Relaxed structures: amorphous SiO2/HfO2 with an oxide layer of 75% B and 25% Th

Each slab has the added oxide between SiO2 below and HfO2 above. Learned potentials melted, quenched and relaxed it. DFT then relaxed only its middle, for up to 12 steps.

A slab (B6Hf24O109Si24Th2), relaxed in r2SCAN:
165
Lattice="10.5 0 0 0 10.5 0 0 0 29" pbc="T T F"
O 8.34 2.939 5.14
O 9.342 5.638 5.379
O 2.795 9.296 5.57
O 4.373 0.968 5.728
O 0.444 3.66 5.738
O 0.24 7.899 5.703
Si 9.357 4.074 5.826
O 2.63 5.498 5.844
O 7.881 7.636 6.1
O 5.598 9.187 6.15
Si 9.432 7.019 6.247
O 2.979 3.093 6.344
O 5.832 3.13 6.268
Si 4.148 9.952 6.275
O 5.072 6.774 6.437
Si 1.552 8.604 6.442
Si 7.42 2.819 6.548
Si 1.805 4.212 6.469
Si 4.413 2.364 6.576
Si 6.339 7.835 6.714
Si 3.541 6.37 6.892
O 8.438 3.956 7.224
O 2.469 7.542 7.307
O 0.802 9.751 7.306
O 7.462 1.465 7.481
O 9.897 6.681 7.787
O 1.189 4.68 7.926
O 3.784 10.035 7.868
O 4.423 2.023 8.164
O 3.766 5.393 8.167
O 6.7 7.83 8.292
Si 0.62 0.262 8.545
O 9.77 1.144 8.532
O 1.883 1.278 8.546
Si 3.447 0.871 8.729
Si 0.252 5.694 8.787
Si 8.202 1.289 8.936
Si 4.423 5.302 9.625
O 5.977 5.756 9.633
O 7.704 2.63 9.711
O 9.655 5.044 9.816
Si 6.548 7.284 9.799
O 1.208 6.459 9.865
O 0.412 9.848 9.855
O 7.935 0.103 10.039
O 3.773 0.626 10.261
O 4.138 3.857 10.284
O 3.768 6.44 10.5
O 5.691 8.432 10.548
O 7.964 7.012 10.6
O 2.494 8.552 10.746
Si 2.328 6.95 10.943
Si 8.768 5.633 11.044
Si 1.182 9.391 11.184
Si 7.4 2.952 11.265
O 7.779 4.466 11.548
Si 7.999 0.19 11.687
Si 3.276 0.626 11.803
O 5.904 2.731 11.791
Si 4.41 3.344 11.808
O 1.672 0.289 11.895
Si 5.438 9.046 12.046
O 8.272 1.796 12.064
O 0.441 8.364 12.119
O 3.436 2.152 12.286
O 6.611 10.155 12.256
O 9.505 6.053 12.419
O 2.253 6.392 12.467
O 4.138 9.946 12.461
O 9.165 10.013 12.55
O 4.204 4.564 12.821
O 5.487 7.791 13.004
Hf 9.352 7.879 13.208
Si 3.105 5.519 13.576
Th 10.292 1.481 13.898
O 9.768 3.54 14.11
O 1.936 4.67 14.293
O 1.898 1.078 14.444
O 7.671 8.157 14.386
O 3.952 6.32 14.674
Hf 0.123 5.177 14.776
O 10.229 7.193 14.763
Hf 5.734 7.144 14.867
O 9.017 0.494 15.321
B 2.057 1.427 15.741
O 6.944 5.878 15.927
Th 7.953 9.394 16.248
O 3.308 1.46 16.291
O 5.566 8.453 16.285
O 0.853 1.693 16.406
O 0.165 4.863 16.671
B 7.524 6.14 17.104
B 4.006 2.081 17.288
O 5.285 1.662 17.554
O 7.514 7.464 17.678
O 6.662 10.153 17.942
O 3.447 3.097 18.011
O 8.115 5.307 18.002
Hf 10.409 1.314 18.135
O 3.631 7.252 18.094
O 9.2 10.146 18.148
O 8.957 2.868 18.234
B 5.669 0.653 18.44
Hf 5.335 8.264 18.389
Hf 10.206 4.632 18.531
O 1.419 0.26 18.801
O 4.557 10.2 18.754
O 9.977 6.786 18.891
O 0.764 2.867 19.172
O 5.855 6.271 19.302
O 1.54 5.147 19.477
O 6.502 1.198 19.62
O 6.081 3.964 19.645
B 10.433 7.839 19.623
Hf 2.607 3.288 19.741
B 5.342 5.062 19.657
Hf 7.942 6.688 19.688
Hf 2.711 6.761 19.72
Hf 7.9 10.153 19.744
Hf 7.744 2.92 19.825
O 1.225 8.188 19.795
O 6.801 8.457 19.936
Hf 2.869 10.172 19.884
O 4.025 5.003 20.204
O 9.069 1.31 20.336
O 8.893 4.792 20.31
O 9.336 8.425 20.302
O 3.493 1.496 20.375
O 3.89 8.366 20.378
O 2.643 3.145 21.98
O 7.894 3.144 21.97
O 2.644 6.643 21.981
O 7.895 6.644 21.97
O 2.643 10.146 21.98
O 7.894 10.145 21.97
O 5.169 3.14 22.175
O 10.421 3.141 22.17
O 5.169 6.639 22.173
O 10.422 6.642 22.168
O 5.169 10.14 22.175
O 10.42 10.14 22.171
Hf 4.056 1.391 22.467
Hf 9.308 1.39 22.455
Hf 4.056 4.89 22.466
Hf 9.308 4.891 22.454
Hf 4.057 8.39 22.465
Hf 9.308 8.39 22.454
Hf 1.391 3.14 23.563
Hf 6.645 3.139 23.557
Hf 1.39 6.64 23.562
Hf 6.644 6.639 23.556
Hf 1.391 10.139 23.563
Hf 6.645 10.139 23.557
O 2.685 1.393 23.939
O 7.938 1.393 23.927
O 2.685 4.89 23.938
O 7.938 4.892 23.925
O 2.685 8.392 23.936
O 7.937 8.392 23.924
O 0.244 1.39 23.983
O 5.498 1.389 23.988
O 0.244 4.891 23.984
O 5.498 4.89 23.988
O 0.243 8.389 23.985
O 5.497 8.389 23.988

A slab (B6Hf24O109Si24Th2), relaxed in r2SCAN:
165
Lattice="10.5 0 0 0 10.5 0 0 0 29" pbc="T T F"
O 6.88 1.986 5.369
O 9.453 3.037 5.359
O 0.9 5.006 5.463
O 8.8 5.603 5.583
O 7.811 8.13 5.604
O 8.746 0.333 5.742
O 3.539 5.602 5.76
Si 8.409 1.913 5.945
O 6.226 5.941 5.862
O 4.389 0.881 6.021
Si 9.922 4.499 5.979
O 1.839 7.519 5.973
O 4.967 3.49 6.068
Si 2.026 5.938 6.226
Si 7.684 6.596 6.206
Si 5.539 1.998 6.292
O 10.185 8.838 6.292
O 2.057 10.131 6.274
Si 4.941 5.082 6.379
Si 8.664 9.329 6.352
Si 1.22 8.806 6.716
Si 3.386 0.126 7.063
O 8.416 2.32 7.516
O 10.035 4.465 7.608
O 3.985 9.291 7.749
O 5.978 1.661 7.838
O 1.813 5.718 7.827
O 7.998 6.759 7.82
O 8.048 9.364 7.873
O 4.933 5.23 7.982
O 3.024 1.074 8.306
O 1.264 8.725 8.337
O 1.68 3.224 8.405
Si 0.859 4.606 8.522
O 5.887 7.891 8.531
Si 7.259 2.281 8.632
Si 7.469 8.053 8.672
Si 4.512 8.521 9.05
O 7.1 3.788 9.061
Si 2.809 2.373 9.201
O 4.268 3.076 9.322
O 10.237 0.205 9.375
Si 4.606 4.646 9.452
Si 0.729 9.448 9.688
O 7.741 1.267 9.804
O 3.491 7.59 9.831
O 0.277 4.897 10.009
O 5.069 9.595 10.129
B 7.084 4.533 10.203
O 3.231 5.145 10.18
O 7.54 8.589 10.263
Si 9.251 1.042 10.37
O 10.421 8.23 10.396
O 5.849 5.055 10.469
O 9.83 2.533 10.567
O 2.344 2.002 10.703
O 1.864 9.977 10.76
O 8.207 4.671 10.94
Si 9.744 4.089 10.986
Si 3.162 6.53 11.012
Si 6.301 9.29 11.133
Si 2.44 0.716 11.674
O 1.792 6.93 11.725
O 9.226 0.236 11.764
Si 0.332 7.606 11.826
O 6.351 0.198 11.998
O 3.958 0.435 12.145
O 4.231 6.338 12.186
O 9.843 6.45 12.323
O 5.919 8.256 12.294
O 10.23 4.159 12.537
B 5.236 0.684 12.616
O 0.288 8.846 12.862
O 1.605 1.109 13.018
B 10.294 5.405 13.135
Si 9.588 9.904 13.1
Si 5.186 7.161 13.183
O 5.317 1.472 13.752
O 6.342 6.215 13.822
O 8.366 9.268 13.874
B 0.748 1.247 14.118
O 10.145 0.451 14.248
O 4.172 7.707 14.344
O 0.281 5.617 14.378
B 6.089 1.586 14.934
O 1.005 2.126 15.126
B 6.676 5.926 15.113
O 3.209 4.837 15.271
O 7.276 1.138 15.369
O 7.897 5.639 15.578
Th 3.07 2.767 15.791
Hf 8.412 9.818 15.809
O 5.328 2.29 15.915
Hf 3.63 6.629 15.866
O 5.588 5.869 16.035
O 6.623 8.944 15.953
Th 9.969 6.035 16.386
O 9.353 8.127 16.455
O 1.915 6.852 17.061
O 9.733 0.439 17.267
O 2.175 0.866 17.256
O 9.675 3.593 17.327
O 1.908 3.612 17.487
O 4.336 7.7 17.621
O 7.353 0.082 17.72
Hf 0.353 2 17.675
O 6.966 3.695 17.708
Hf 6.104 1.745 17.779
Hf 6.027 8.885 17.76
O 7.118 7.137 17.941
Hf 6.046 5.449 17.994
O 4.817 0.038 18.108
O 4.285 2.499 18.413
O 4.147 5.368 18.606
O 9.457 5.717 18.732
Hf 2.744 7.128 18.827
Hf 3.032 0.387 18.921
Hf 8.588 3.783 19.038
Hf 8.698 0.182 19.235
Hf 2.913 3.801 19.191
O 9.661 2.018 19.332
O 9.625 8.953 19.286
Hf 8.533 7.359 19.404
O 2.327 9.035 19.406
O 7.111 1.955 19.547
O 1.818 1.991 19.561
O 1.805 5.499 19.605
O 7.054 9.004 19.631
O 7.146 5.367 19.684
O 0.028 0.242 21.196
O 5.279 0.245 21.199
O 0.027 3.737 21.192
O 5.278 3.742 21.2
O 0.026 7.241 21.192
O 5.278 7.242 21.199
O 2.559 0.241 21.39
O 7.808 0.246 21.394
O 2.558 3.744 21.387
O 7.807 3.744 21.393
O 2.557 7.242 21.392
O 7.807 7.245 21.399
Hf 1.443 1.991 21.673
Hf 6.692 1.995 21.683
Hf 1.445 5.49 21.674
Hf 6.695 5.494 21.684
Hf 1.445 8.992 21.675
Hf 6.696 8.996 21.682
Hf 4.031 0.241 22.782
Hf 9.282 0.244 22.782
Hf 4.029 3.742 22.782
Hf 9.283 3.742 22.78
Hf 4.031 7.241 22.784
Hf 9.285 7.242 22.783
O 0.081 5.49 23.149
O 0.081 1.993 23.152
O 2.886 1.994 23.199
O 5.328 1.992 23.159
O 8.137 1.995 23.207
O 2.886 5.492 23.204
O 5.329 5.493 23.158
O 8.139 5.493 23.21
O 0.081 8.987 23.151
O 2.886 8.993 23.205
O 5.329 8.991 23.155
O 8.139 8.998 23.209

A slab (B6Hf24O109Si24Th2), relaxed in r2SCAN:
165
Lattice="10.5 0 0 0 10.5 0 0 0 29" pbc="T T F"
O 8.882 0.385 5.053
O 0.942 1.291 5.147
O 3.593 0.827 5.281
O 0.524 9.231 5.276
O 6.196 0.616 5.366
O 0.556 6.672 5.508
Si 10.387 0.167 5.633
O 7.774 2.646 5.846
O 2.601 3.229 5.789
Si 7.65 1.052 5.899
Si 2.325 1.642 5.89
O 9.667 4.363 6.005
O 2.803 8.039 6.013
Si 1.197 8.036 6.129
O 5.389 7.23 6.196
Si 4.857 0.524 6.264
O 7.023 5.058 6.269
Si 8.195 3.984 6.626
O 4.294 5.002 6.6
Si 0.125 5.529 6.574
Si 5.708 5.776 6.857
Si 4.173 8.086 6.873
Si 2.924 4.26 7.004
O 4.696 9.592 6.965
O 10.269 0.291 7.244
O 1.544 5.079 7.234
O 7.701 0.554 7.451
O 2.305 1.253 7.493
O 4.858 1.587 7.522
O 9.619 6.216 7.668
O 0.794 8.129 7.726
O 8.791 8.791 8.148
O 8.339 3.732 8.222
Si 8.999 10.402 8.154
Si 3.509 1.893 8.399
O 3.242 3.494 8.409
O 5.988 5.991 8.445
O 3.883 7.493 8.367
Si 9.894 7.629 8.405
Si 4.792 6.586 9.393
O 9.359 0.327 9.706
O 10.206 2.754 9.709
Si 8.989 3.814 9.662
O 3.484 1.255 9.874
O 10.014 7.588 10.01
O 3.995 5.393 10.144
O 9.688 5.119 10.221
O 5.445 7.544 10.499
Si 10.135 1.437 10.606
O 7.765 3.355 10.599
O 1.132 1.171 11.126
Si 9.792 6.441 11.122
Si 2.723 1.599 11.274
O 2.941 3.198 11.477
O 5.915 9.89 11.542
Si 3.796 4.59 11.554
Si 5.266 8.442 11.807
O 8.367 6.498 11.911
O 6.547 1.532 12.023
O 9.191 1.7 12.006
Si 7.729 2.573 11.985
O 5.284 4.2 12.098
O 0.536 6.492 12.122
O 3.719 8.63 12.227
B 6.283 0.281 12.523
O 3.283 0.711 12.51
O 3.035 5.618 12.522
O 6.189 7.736 12.991
O 8.656 8.808 12.981
O 7.421 3.711 13.139
Si 7.824 7.436 13.114
O 1.297 9.647 13.128
B 6.09 4.305 13.187
Si 1.597 5.915 13.215
Si 2.914 9.724 13.172
O 0.966 4.449 13.582
O 6.421 10.491 13.829
Th 9.884 10.273 13.938
O 5.845 4.956 14.319
O 1.767 6.928 14.43
B 1.342 3.583 14.558
O 7.948 6.757 14.575
O 0.484 2.433 14.688
O 3.435 9.423 14.674
B 9.763 2.787 15.206
Hf 7.601 4.913 15.344
O 8.871 1.719 15.389
O 2.389 3.78 15.364
O 9.382 4.046 15.43
Th 5.861 9.002 15.489
O 6.806 2.886 15.711
O 0.313 9.138 15.757
O 8.553 9.61 15.872
Hf 2.219 8.034 16.036
B 7.691 1.938 16.15
O 4.193 7.501 16.344
B 9.764 9.736 16.505
O 5.128 10.38 16.871
Hf 2.724 3.791 17.331
O 7.255 4.884 17.289
O 1.63 6.579 17.332
O 7.395 1.412 17.358
O 6.578 7.87 17.416
O 10.053 0.139 17.475
O 2.244 9.619 17.505
O 4.047 2.301 17.584
O 1.017 2.901 17.635
Hf 5.812 3.206 17.588
O 4.556 4.854 17.606
Hf 4.954 6.817 18.12
Hf 3.881 10.324 18.36
O 9.225 6.674 18.69
O 8.948 2.902 18.851
O 4.044 8.344 18.957
Hf 8.403 0.847 19.138
Hf 0.806 6.341 19.143
Hf 7.807 8.126 19.055
Hf 0.824 10.071 19.093
O 2.187 4.651 19.231
Hf 8.233 4.775 19.179
O 2.392 0.994 19.307
O 9.281 9.407 19.326
O 6.447 3.259 19.427
Hf 0.449 2.97 19.485
O 6.577 6.383 19.473
O 6.725 9.989 19.474
O 1.379 8.195 19.62
O 10.165 4.781 19.91
O 10.288 1.118 19.963
O 4.151 6.386 20.483
O 4.178 10.092 20.551
O 4.124 2.955 20.666
O 7.613 1.29 21.055
O 7.601 4.73 21.114
O 7.547 8.115 21.106
Hf 3.053 8.195 21.058
O 1.674 2.944 21.218
Hf 3.167 4.69 21.19
O 1.73 6.384 21.198
O 1.741 9.981 21.249
Hf 3.153 1.25 21.258
Hf 6.071 2.964 21.481
Hf 6.071 6.467 21.481
Hf 6.071 9.965 21.484
O 5.181 1.214 22.107
O 9.656 2.955 22.138
O 5.183 4.715 22.099
O 9.655 6.46 22.14
O 5.18 8.214 22.108
O 9.655 9.958 22.149
Hf 8.595 4.713 22.841
Hf 8.593 8.213 22.85
Hf 8.593 1.212 22.854
O 2.233 1.211 23.027
O 2.236 4.715 23.026
O 2.237 8.213 23.038
Hf 0.907 2.96 23.074
Hf 0.908 6.461 23.076
Hf 0.908 9.958 23.08
O 7.379 2.962 23.201
O 7.377 6.457 23.196
O 7.376 9.959 23.207
O 10.368 1.213 23.923
O 10.368 4.708 23.914
O 10.367 8.207 23.921

A slab (B6Hf24O109Si24Th2), relaxed in r2SCAN:
165
Lattice="10.5 0 0 0 10.5 0 0 0 29" pbc="T T F"
O 8.595 2.858 5.281
O 10.207 0.818 5.545
O 0.786 3.398 5.457
O 5.875 2.416 5.602
O 2.65 5.409 5.62
O 3.262 2.797 5.756
O 3.583 8.041 5.829
O 1.741 9.798 5.821
Si 10.053 2.413 5.883
O 4.184 0.282 6.041
Si 7.246 3.088 6.182
Si 2.167 3.931 6.16
O 9.866 8.601 6.239
Si 4.482 1.883 6.286
O 5.073 6.066 6.393
Si 3.532 6.531 6.433
O 7.477 7.368 6.431
Si 3.209 9.513 6.417
Si 0.245 10.005 6.355
O 7.181 4.684 6.465
Si 6.567 6.095 6.968
Si 8.673 8.107 7.263
O 10.048 2.59 7.493
O 7.49 2.323 7.591
O 2.063 4.099 7.795
O 4.572 2.184 7.876
O 0.291 10.341 7.946
O 2.935 6.519 7.954
O 3.147 9.309 8.019
O 8.343 9.506 8.058
Si 8.811 2.454 8.513
O 8.938 7.068 8.533
O 6.499 6.269 8.589
Si 2.335 5.307 8.866
Si 9.527 10.202 8.955
O 4.896 0.164 9.444
O 8.989 1.125 9.429
Si 4.22 1.623 9.363
Si 3.968 9.325 9.407
Si 7.713 6.752 9.553
O 8.916 3.579 9.68
O 1.2 6.044 9.77
O 2.657 1.29 9.892
O 3.428 4.759 9.911
O 5.023 8.251 9.915
O 9.831 9.182 10.112
O 4.82 2.646 10.429
O 7.403 8.02 10.48
O 2.81 9.294 10.539
O 8.001 5.677 10.691
Si 2.347 0.227 11.114
Si 3.909 3.8 11.142
Si 8.862 4.404 11.069
Si 6.009 8.349 11.228
Si 0.933 6.213 11.369
O 10.337 4.954 11.59
Si 10.316 9.183 11.622
O 0.846 10.452 11.666
O 0.368 7.67 11.828
O 2.604 3.173 11.878
O 4.855 4.5 12.216
O 6.494 9.64 12.156
O 5.351 7.355 12.277
O 8.303 3.71 12.406
O 3.203 0.486 12.482
O 2.028 5.803 12.458
O 9.158 9.496 12.684
Si 7.657 9.516 13.294
Th 1.28 3.838 13.448
B 8.122 4.27 13.718
O 7.478 5.694 13.706
Th 4.936 5.921 13.822
Si 2.484 0.719 13.911
O 1.232 1.668 13.883
O 7.496 8.065 14.066
O 7.56 0.244 14.348
B 8.012 6.828 14.301
O 9.481 4.5 14.384
O 3.313 7.594 14.482
B 2.645 8.62 14.481
O 1.973 9.712 14.478
O 7.346 3.421 14.564
O 3.248 4.508 14.736
O 3.618 1.219 14.946
O 8.987 6.651 15.266
B 9.384 5.331 15.48
Hf 7.516 1.776 15.557
B 4.705 1.069 15.711
O 1.355 3.45 15.975
O 5.277 6.395 16.135
O 5.255 10.367 16.075
O 5.37 2.221 16.166
Si 2.572 4.52 16.203
O 9.296 2.014 16.257
O 1.861 5.94 16.497
O 9.682 4.972 16.736
Hf 0.171 2.711 17.471
O 3.575 4.1 17.464
O 7.087 1.223 17.781
O 1.801 1.514 17.761
Hf 0.4 6.302 17.844
O 1.493 8.036 17.876
O 6.925 8.155 17.9
Hf 5.761 9.947 17.944
Hf 5.437 6.63 17.966
Hf 5.224 2.883 18.14
O 6.385 4.643 18.074
O 0.964 4.474 18.387
O 4.378 8.568 18.438
O 4.504 0.884 18.598
O 9.976 0.771 18.762
O 9.022 3.147 18.937
O 9.05 6.288 19.025
O 9.723 8.972 18.956
O 3.759 6.226 19.129
B 0.016 10.057 19.076
Hf 2.639 7.976 19.343
Hf 2.636 1.321 19.432
Hf 8.123 1.362 19.477
Hf 2.588 4.564 19.483
Hf 7.839 4.686 19.453
Hf 8.064 8.037 19.534
O 3.879 3.013 19.655
O 1.311 9.976 19.749
O 7.04 9.969 19.813
O 6.653 2.844 19.888
O 1.357 6.411 19.896
O 6.661 6.458 19.924
O 1.401 2.811 20.018
O 4.851 1.152 21.516
O 10.102 1.158 21.51
O 4.848 4.655 21.514
O 10.097 4.657 21.511
O 10.1 8.149 21.514
O 4.85 8.156 21.517
O 2.127 1.151 21.712
O 7.379 1.152 21.703
O 2.125 4.652 21.717
O 7.375 4.652 21.704
O 2.127 8.146 21.715
O 7.377 8.153 21.705
Hf 1.013 2.901 21.998
Hf 6.261 2.901 21.995
Hf 1.011 6.399 22.004
Hf 6.261 6.402 21.994
Hf 1.014 9.899 21.997
Hf 6.261 9.902 21.998
Hf 3.598 1.149 23.102
Hf 8.848 1.152 23.093
Hf 3.599 4.65 23.103
Hf 8.845 4.651 23.095
Hf 3.599 8.148 23.104
Hf 8.846 8.151 23.096
O 2.45 2.9 23.528
O 4.892 2.901 23.468
O 7.698 2.902 23.521
O 10.139 2.904 23.466
O 2.452 6.399 23.535
O 4.895 6.402 23.471
O 7.699 6.402 23.519
O 10.14 6.401 23.475
O 2.45 9.898 23.527
O 4.892 9.904 23.474
O 7.7 9.902 23.522
O 10.14 9.905 23.464

A slab (B6Hf24O109Si24Th2), relaxed in r2SCAN:
165
Lattice="10.5 0 0 0 10.5 0 0 0 29" pbc="T T F"
O 2.804 2.815 5.278
O 8.186 3.61 5.26
O 5.684 2.677 5.426
O 4.209 0.537 5.489
O 9.304 6.249 5.516
O 7.726 0.898 5.643
O 0.268 4.088 5.599
O 0.856 7.983 5.701
Si 4.201 2.12 5.851
Si 7.235 2.443 5.934
Si 9.264 4.665 5.933
O 8.827 8.846 5.942
O 6.186 9.282 5.922
O 3.549 8.567 6.009
Si 1.425 3.113 6.17
Si 9.853 7.605 6.252
Si 4.667 9.713 6.31
Si 7.643 9.903 6.335
O 0.707 1.694 6.564
Si 2.077 8.446 6.684
O 1.689 9.894 7.289
O 4.124 2.274 7.457
O 8.797 4.752 7.487
O 7.365 2.613 7.556
O 1.978 3.761 7.555
Si 0.971 0.713 7.847
O 2.145 7.383 7.917
O 10.065 7.369 7.879
O 4.688 10.034 7.898
O 7.71 10.076 7.946
Si 2.926 2.761 8.424
Si 7.881 3.848 8.474
O 10.11 0.345 8.609
O 1.993 1.491 8.854
Si 0.854 7.152 8.882
Si 8.644 0.043 9.204
O 6.623 4.428 9.264
O 1.228 5.654 9.39
O 9.049 3.364 9.492
Si 4.938 10.036 9.502
O 2.966 3.633 9.779
O 6.356 9.309 9.965
O 4.825 1.071 10.095
O 7.854 1.125 10.119
O 6.32 6.71 10.254
O 0.377 7.8 10.288
O 3.863 9.182 10.415
O 9.147 9.59 10.375
Si 1.814 4.618 10.461
Si 6.688 5.205 10.695
Si 9.341 3.784 11.021
Si 6.678 8.082 11.012
O 0.439 4.046 11.175
Si 9.667 8.368 11.235
O 8.203 4.961 11.299
O 8.178 7.747 11.546
O 2.782 5.169 11.643
Si 7.848 1.419 11.725
Si 4.845 1.523 11.69
O 5.516 4.74 11.684
O 8.957 2.56 12.01
Si 4.223 9.144 12.02
O 6.359 1.95 12.056
O 3.908 2.76 12.147
O 5.644 8.356 12.24
Si 4.058 4.385 12.296
O 4.4 0.191 12.511
O 8.172 0.16 12.703
O 10.356 8.478 12.683
O 3.119 8.423 12.921
O 4.008 4.902 13.798
B 8.234 0.062 14.081
Si 10.008 8.36 14.274
O 8.937 9.534 14.643
O 9.361 6.94 14.71
Hf 2.868 8.265 14.826
O 7.599 0.977 14.882
O 1.252 1.052 14.962
O 9.728 3.207 15.002
B 2.174 2.096 15.145
B 4.107 5.315 15.081
O 0.92 8.539 15.076
O 3.483 1.837 15.308
O 1.648 3.374 15.331
B 0.337 3.742 15.546
O 3.565 6.538 15.466
O 4.323 9.252 15.7
O 4.792 4.565 15.962
B 0.77 0.671 16.188
Hf 8.363 2.274 16.188
Hf 8.629 5.869 16.204
O 7.547 4.211 16.335
O 0.097 4.739 16.516
O 9.948 0.905 16.584
O 7.007 6.848 16.623
Th 4.733 0.806 16.806
O 1.584 0.365 17.24
O 6.554 2.158 17.252
Hf 5.699 4.071 17.585
Th 5.414 7.915 17.587
O 6.732 9.723 17.863
O 4.199 2.695 18.167
O 9.162 2.661 18.213
O 9.133 6.028 18.179
O 3.959 9.664 18.22
O 4.686 5.84 18.371
Hf 0.134 1.075 18.63
Hf 0.108 4.522 18.568
O 1.25 2.886 18.783
O 9.674 9.541 18.785
O 1.566 5.682 19.044
O 6.929 4.383 19.343
O 1.2 8.496 19.531
B 10.36 8.56 19.505
O 6.889 7.745 19.609
Hf 7.718 9.682 19.594
Hf 3.019 2.411 19.805
Hf 3.294 6.008 19.811
Hf 8.009 6.095 19.838
O 1.646 0.746 19.922
O 6.852 0.945 19.902
Hf 7.925 2.547 19.876
Hf 2.867 9.631 19.858
O 9.386 1.066 20.292
O 9.416 4.413 20.296
O 9.503 7.751 20.28
O 3.981 7.859 20.267
O 4.099 0.82 20.357
O 3.914 4.215 20.382
O 2.922 2.588 21.953
O 8.173 2.596 21.956
O 2.928 6.094 21.951
O 8.176 6.093 21.957
O 2.926 9.599 21.956
O 8.177 9.593 21.956
O 5.451 2.591 22.149
O 0.203 6.092 22.146
O 5.455 9.594 22.147
O 0.201 2.594 22.152
O 5.454 6.094 22.153
O 0.203 9.593 22.154
Hf 4.336 0.842 22.44
Hf 9.589 0.842 22.44
Hf 4.34 4.342 22.436
Hf 9.587 4.343 22.44
Hf 4.341 7.844 22.438
Hf 9.589 7.842 22.44
Hf 1.674 2.591 23.539
Hf 6.922 2.592 23.54
Hf 1.675 6.091 23.535
Hf 6.926 6.092 23.543
Hf 1.675 9.592 23.541
Hf 6.924 9.593 23.54
O 2.968 0.844 23.915
O 8.216 0.845 23.911
O 2.969 4.342 23.906
O 8.219 4.344 23.915
O 2.969 7.844 23.907
O 8.219 7.842 23.913
O 0.526 0.843 23.967
O 5.775 0.842 23.966
O 0.528 4.345 23.965
O 5.777 4.342 23.964
O 0.528 7.84 23.966
O 5.778 7.846 23.968

A slab (B6Hf24O109Si24Th2), relaxed in r2SCAN:
165
Lattice="10.5 0 0 0 10.5 0 0 0 29" pbc="T T F"
O 7.322 1.73 5.358
O 6.641 9.567 5.438
O 9.236 10.458 5.467
O 7.495 7.1 5.624
O 0.609 8.67 5.583
O 7.77 4.581 5.676
O 1.306 0.767 5.826
Si 7.697 0.242 5.91
O 10.034 6.24 5.889
O 4.83 7.526 6.025
O 2.22 6.694 6.083
Si 0.179 10.134 6.121
Si 6.352 8.117 6.17
O 3.028 2.708 6.297
Si 7.357 3.101 6.264
Si 8.454 5.959 6.266
O 4.219 4.967 6.386
Si 0.727 7.261 6.383
Si 3.73 6.478 6.65
O 5.844 3.1 6.882
Si 1.938 1.7 6.998
Si 4.263 3.494 7.053
O 8.655 2.882 7.193
O 7.672 0.173 7.544
O 0.671 2.4 7.799
O 6.643 8.289 7.753
O 0.143 10.117 7.751
O 8.443 6.073 7.899
O 0.541 7.594 7.984
O 2.887 0.908 8.085
O 3.634 6.554 8.248
Si 9.725 2.888 8.38
O 3.903 3.24 8.645
Si 7.491 9.409 8.553
Si 0.024 8.908 8.832
O 10.012 4.357 9.015
O 8.905 8.861 9.129
Si 3.343 1.893 9.361
Si 9.012 5.581 9.353
O 9.257 1.912 9.605
Si 3.474 6.572 9.832
O 6.503 9.763 9.778
O 2.06 5.784 9.912
O 4.514 1.068 10.085
O 0.858 9.271 10.107
O 3.288 8.144 10.245
O 9.989 6.526 10.263
O 2.249 2.447 10.431
O 7.84 5.145 10.383
Si 5.824 0.397 10.683
O 6.982 1.485 10.907
O 4.537 5.911 10.854
Si 8.564 1.741 11.044
Si 0.891 6.08 10.968
Si 1.989 8.655 11.055
Si 1.964 3.33 11.793
O 6.022 3.969 11.78
Si 7.571 4.427 11.838
O 0.85 4.671 11.766
O 1.376 7.367 11.825
O 9.228 0.532 11.898
O 8.623 3.12 11.91
O 2.343 9.922 11.981
O 5.337 10.276 12.119
Si 4.74 4.93 12.179
O 3.384 4.006 12.254
O 7.387 9.259 12.69
O 1.07 2.538 12.824
B 3.126 9.647 13.026
B 6.115 9.615 13.017
Si 8.835 9.914 12.982
O 8.002 5.137 13.217
O 9.926 8.769 13.161
O 3.674 8.45 13.374
O 5.197 5.623 13.559
O 0.062 6.291 14.011
Th 10.274 4.086 14.059
O 3.371 10.49 14.096
O 5.673 9.35 14.313
Si 10.009 7.715 14.437
O 8.533 0.162 14.467
B 4.2 9.172 14.517
O 0.357 0.552 14.808
B 9.603 0.852 15.124
O 8.478 7.72 15.101
O 1.423 3.294 15.302
Th 6.76 5.883 15.275
O 0.483 8.447 15.568
Hf 1.9 10.194 15.677
O 3.675 8.88 15.79
O 9.225 1.91 15.888
O 8.964 4.782 15.86
Hf 7.267 9.497 16.043
B 2.211 2.782 16.228
O 2.72 1.471 16.337
O 4.799 5.993 16.517
O 6.441 7.832 16.691
O 5.775 10.406 16.978
B 9.245 2.422 17.191
O 8.774 9.71 17.195
O 2.527 3.604 17.314
O 7.139 5.179 17.519
O 0.434 6.396 17.522
O 1.038 10.006 17.469
O 5.21 3.095 17.598
Hf 4.6 8.196 17.581
Hf 10.188 8.365 17.569
O 10.327 3.136 17.663
O 8.114 2.398 17.908
Hf 4.103 4.804 17.932
Hf 9.303 5.1 17.865
Hf 4.57 1.165 18.009
O 3.22 6.91 18.249
O 8.708 7.144 18.398
O 3.599 9.794 18.417
O 2.88 1.618 19.142
Hf 1.416 3.095 19.123
Hf 6.769 3.285 19.078
Hf 1.591 6.392 19.213
Hf 6.988 6.486 19.172
O 5.604 7.962 19.35
Hf 1.817 10.371 19.276
O 2.735 4.714 19.477
O 5.47 4.932 19.537
O 0.66 8.379 19.454
O 0.42 1.324 19.642
O 5.683 1.512 19.576
O 8.153 4.742 19.619
O 0.237 4.835 19.581
O 1.499 3.083 21.268
O 6.747 3.087 21.261
O 1.501 6.588 21.267
O 6.748 6.584 21.259
O 1.5 10.085 21.271
O 6.749 10.085 21.261
O 4.218 3.085 21.453
O 9.473 3.087 21.461
O 4.223 6.586 21.461
O 9.471 6.589 21.456
O 4.221 10.088 21.454
O 9.474 10.085 21.461
Hf 5.338 1.337 21.74
Hf 0.086 4.839 21.746
Hf 5.335 4.835 21.743
Hf 5.338 8.338 21.741
Hf 0.09 1.337 21.753
Hf 0.09 8.336 21.752
Hf 7.999 3.085 22.847
Hf 7.999 6.585 22.846
Hf 8.002 10.084 22.847
Hf 2.752 3.084 22.851
Hf 2.752 6.585 22.852
Hf 2.756 10.085 22.852
O 1.457 1.337 23.229
O 6.706 1.338 23.214
O 1.454 4.84 23.219
O 6.702 4.836 23.218
O 1.46 8.335 23.227
O 6.706 8.337 23.215
O 3.901 1.336 23.27
O 9.146 1.335 23.274
O 3.896 4.832 23.271
O 9.144 4.838 23.27
O 3.902 8.339 23.27
O 9.148 8.334 23.274
